Relaxed surfaces of AuHf2Rh (P4/nmm)

Miller indices refer to the conventional cell with roughly a = 3.3 Å, c = 13.2 Å. A slab's termination, or an adsorbate's site, needn't be the most stable one. Unless it was free, the lattice is the bulk crystal's, which may come from another functional.

A (001) slab (2 Au, 4 Hf and 2 Rh atoms), relaxed in RPBE:
8
Lattice="3.4183 0 0 0 3.4183 0 0 0 26.403" pbc="T T F"
Au 2.564 2.564 7.375
Hf 0.855 0.855 8.985
Rh 2.564 2.564 10.586
Hf 0.855 0.855 12.211
Hf 2.564 2.564 14.192
Rh 0.855 0.855 15.817
Hf 2.564 2.564 17.418
Au 0.855 0.855 19.028

A (001) slab with H added as an adsorbate (8 Au, 1 H, 16 Hf and 8 Rh atoms), relaxed in RPBE with the first 20 atoms held:
33
Lattice="6.8365 0 0 0 6.8365 0 0 0 26.403" pbc="T T F"
Au 2.564 2.564 6.125
Au 5.982 2.564 6.125
Au 2.564 5.982 6.125
Au 5.982 5.982 6.125
Hf 0.855 0.855 7.735
Hf 4.273 0.855 7.735
Hf 0.855 4.273 7.735
Hf 4.273 4.273 7.735
Rh 2.564 2.564 9.336
Rh 5.982 2.564 9.336
Rh 2.564 5.982 9.336
Rh 5.982 5.982 9.336
Hf 0.855 0.855 10.961
Hf 4.273 0.855 10.961
Hf 0.855 4.273 10.961
Hf 4.273 4.273 10.961
Hf 2.564 2.564 12.942
Hf 5.982 2.564 12.942
Hf 2.564 5.982 12.942
Hf 5.982 5.982 12.942
Rh 4.272 0.891 14.545
Rh 4.272 4.237 14.545
Rh 0.854 0.71 14.589
Rh 0.854 4.417 14.589
Hf 2.606 2.564 16.066
Hf 5.939 2.564 16.068
Hf 2.529 5.982 16.242
Hf 6.018 5.982 16.243
Au 4.272 0.883 17.765
Au 0.856 1.107 17.776
Au 0.856 4.02 17.776
Au 4.272 4.244 17.765
H 0.851 5.982 17.847

A (001) slab with H added as an adsorbate (8 Au, 1 H, 16 Hf and 8 Rh atoms), relaxed in RPBE with the first 20 atoms held:
33
Lattice="6.8365 0 0 0 6.8365 0 0 0 26.403" pbc="T T F"
Au 2.564 2.564 6.125
Au 5.982 2.564 6.125
Au 2.564 5.982 6.125
Au 5.982 5.982 6.125
Hf 0.855 0.855 7.735
Hf 4.273 0.855 7.735
Hf 0.855 4.273 7.735
Hf 4.273 4.273 7.735
Rh 2.564 2.564 9.336
Rh 5.982 2.564 9.336
Rh 2.564 5.982 9.336
Rh 5.982 5.982 9.336
Hf 0.855 0.855 10.961
Hf 4.273 0.855 10.961
Hf 0.855 4.273 10.961
Hf 4.273 4.273 10.961
Hf 2.564 2.564 12.942
Hf 5.982 2.564 12.942
Hf 2.564 5.982 12.942
Hf 5.982 5.982 12.942
Rh 0.912 0.855 14.584
Rh 4.215 0.855 14.584
Rh 0.954 4.273 14.566
Rh 4.174 4.273 14.566
Hf 5.982 2.602 16.061
Hf 5.982 5.944 16.061
Hf 2.564 2.545 16.251
Hf 2.564 6.001 16.251
Au 0.608 0.855 17.769
Au 4.519 0.855 17.769
Au 0.801 4.273 17.771
Au 4.326 4.273 17.771
H 2.564 0.855 17.868

A (001) slab with H added as an adsorbate (8 Au, 1 H, 16 Hf and 8 Rh atoms), relaxed in RPBE with the first 20 atoms held:
33
Lattice="6.8365 0 0 0 6.8365 0 0 0 26.403" pbc="T T F"
Au 2.564 2.564 6.125
Au 5.982 2.564 6.125
Au 2.564 5.982 6.125
Au 5.982 5.982 6.125
Hf 0.855 0.855 7.735
Hf 4.273 0.855 7.735
Hf 0.855 4.273 7.735
Hf 4.273 4.273 7.735
Rh 2.564 2.564 9.336
Rh 5.982 2.564 9.336
Rh 2.564 5.982 9.336
Rh 5.982 5.982 9.336
Hf 0.855 0.855 10.961
Hf 4.273 0.855 10.961
Hf 0.855 4.273 10.961
Hf 4.273 4.273 10.961
Hf 2.564 2.564 12.942
Hf 5.982 2.564 12.942
Hf 2.564 5.982 12.942
Hf 5.982 5.982 12.942
Rh 4.315 4.329 14.547
Rh 4.129 0.732 14.599
Rh 0.987 0.984 14.593
Rh 0.812 4.222 14.552
Hf 5.974 2.628 16.079
Hf 5.946 5.954 16.077
Hf 2.541 2.547 16.254
Hf 2.545 6.035 16.255
Au 0.581 0.849 17.779
Au 4.503 0.893 17.78
Au 0.808 4.291 17.777
Au 4.274 4.293 17.776
H 2.543 0.873 17.858

A (001) slab with H added as an adsorbate (8 Au, 1 H, 16 Hf and 8 Rh atoms), relaxed in RPBE with the first 20 atoms held:
33
Lattice="6.8365 0 0 0 6.8365 0 0 0 26.403" pbc="T T F"
Au 2.564 2.564 6.125
Au 5.982 2.564 6.125
Au 2.564 5.982 6.125
Au 5.982 5.982 6.125
Hf 0.855 0.855 7.735
Hf 4.273 0.855 7.735
Hf 0.855 4.273 7.735
Hf 4.273 4.273 7.735
Rh 2.564 2.564 9.336
Rh 5.982 2.564 9.336
Rh 2.564 5.982 9.336
Rh 5.982 5.982 9.336
Hf 0.855 0.855 10.961
Hf 4.273 0.855 10.961
Hf 0.855 4.273 10.961
Hf 4.273 4.273 10.961
Hf 2.564 2.564 12.942
Hf 5.982 2.564 12.942
Hf 2.564 5.982 12.942
Hf 5.982 5.982 12.942
Rh 0.851 0.851 14.569
Rh 4.276 0.851 14.569
Rh 0.851 4.276 14.569
Rh 4.276 4.276 14.569
Hf 5.982 2.564 16.109
Hf 2.564 5.982 16.109
Hf 2.564 2.564 16.216
Hf 5.982 5.982 16.203
Au 0.815 0.815 17.756
Au 4.312 0.815 17.756
Au 0.815 4.312 17.756
Au 4.312 4.312 17.756
H 2.564 2.564 18.218

A (001) slab (8 Au, 16 Hf and 8 Rh atoms), relaxed in RPBE with the first 20 atoms held:
32
Lattice="6.8365 0 0 0 6.8365 0 0 0 26.403" pbc="T T F"
Au 2.564 2.564 6.125
Au 5.982 2.564 6.125
Au 2.564 5.982 6.125
Au 5.982 5.982 6.125
Hf 0.855 0.855 7.735
Hf 4.273 0.855 7.735
Hf 0.855 4.273 7.735
Hf 4.273 4.273 7.735
Rh 2.564 2.564 9.336
Rh 5.982 2.564 9.336
Rh 2.564 5.982 9.336
Rh 5.982 5.982 9.336
Hf 0.855 0.855 10.961
Hf 4.273 0.855 10.961
Hf 0.855 4.273 10.961
Hf 4.273 4.273 10.961
Hf 2.564 2.564 12.942
Hf 5.982 2.564 12.942
Hf 2.564 5.982 12.942
Hf 5.982 5.982 12.942
Rh 4.14 0.751 14.571
Rh 0.944 0.985 14.56
Rh 0.727 4.196 14.571
Rh 4.368 4.374 14.556
Hf 2.469 2.624 16.163
Hf 5.912 2.647 16.164
Hf 5.88 6.036 16.164
Hf 2.482 6.064 16.163
Au 0.748 0.905 17.779
Au 4.204 0.947 17.781
Au 4.166 4.333 17.781
Au 0.784 4.357 17.787

A (001) slab with CO added as an adsorbate (8 Au, 1 C, 16 Hf, 1 O and 8 Rh atoms), relaxed in RPBE with the first 20 atoms held:
34
Lattice="6.8365 0 0 0 6.8365 0 0 0 26.403" pbc="T T F"
Au 2.564 2.564 6.125
Au 5.982 2.564 6.125
Au 2.564 5.982 6.125
Au 5.982 5.982 6.125
Hf 0.855 0.855 7.735
Hf 4.273 0.855 7.735
Hf 0.855 4.273 7.735
Hf 4.273 4.273 7.735
Rh 2.564 2.564 9.336
Rh 5.982 2.564 9.336
Rh 2.564 5.982 9.336
Rh 5.982 5.982 9.336
Hf 0.855 0.855 10.961
Hf 4.273 0.855 10.961
Hf 0.855 4.273 10.961
Hf 4.273 4.273 10.961
Hf 2.564 2.564 12.942
Hf 5.982 2.564 12.942
Hf 2.564 5.982 12.942
Hf 5.982 5.982 12.942
Rh 0.912 0.912 14.57
Rh 4.215 0.912 14.57
Rh 0.912 4.215 14.57
Rh 4.215 4.216 14.57
Hf 5.982 5.982 15.978
Hf 5.981 2.564 16.107
Hf 2.564 5.982 16.107
Hf 2.563 2.563 16.544
Au 0.698 0.698 17.738
Au 4.429 0.698 17.739
Au 0.698 4.429 17.738
Au 4.428 4.429 17.739
C 2.562 2.563 18.817
O 2.561 2.562 19.99

A (001) slab with CO added as an adsorbate (8 Au, 1 C, 16 Hf, 1 O and 8 Rh atoms), relaxed in RPBE with the first 20 atoms held:
34
Lattice="6.8365 0 0 0 6.8365 0 0 0 26.403" pbc="T T F"
Au 2.564 2.564 6.125
Au 5.982 2.564 6.125
Au 2.564 5.982 6.125
Au 5.982 5.982 6.125
Hf 0.855 0.855 7.735
Hf 4.273 0.855 7.735
Hf 0.855 4.273 7.735
Hf 4.273 4.273 7.735
Rh 2.564 2.564 9.336
Rh 5.982 2.564 9.336
Rh 2.564 5.982 9.336
Rh 5.982 5.982 9.336
Hf 0.855 0.855 10.961
Hf 4.273 0.855 10.961
Hf 0.855 4.273 10.961
Hf 4.273 4.273 10.961
Hf 2.564 2.564 12.942
Hf 5.982 2.564 12.942
Hf 2.564 5.982 12.942
Hf 5.982 5.982 12.942
Rh 4.294 0.868 14.487
Rh 0.733 4.273 14.477
Rh 4.367 4.259 14.503
Rh 1.185 0.829 14.942
Hf 6.25 2.561 16.144
Hf 2.905 2.57 16.171
Hf 2.907 5.936 16.167
Hf 6.25 5.941 16.152
Au 1.162 4.253 17.724
Au 1.127 0.833 17.806
Au 4.587 0.833 17.752
Au 4.622 4.248 17.857
C 1.248 0.836 19.837
O 1.28 0.835 20.988
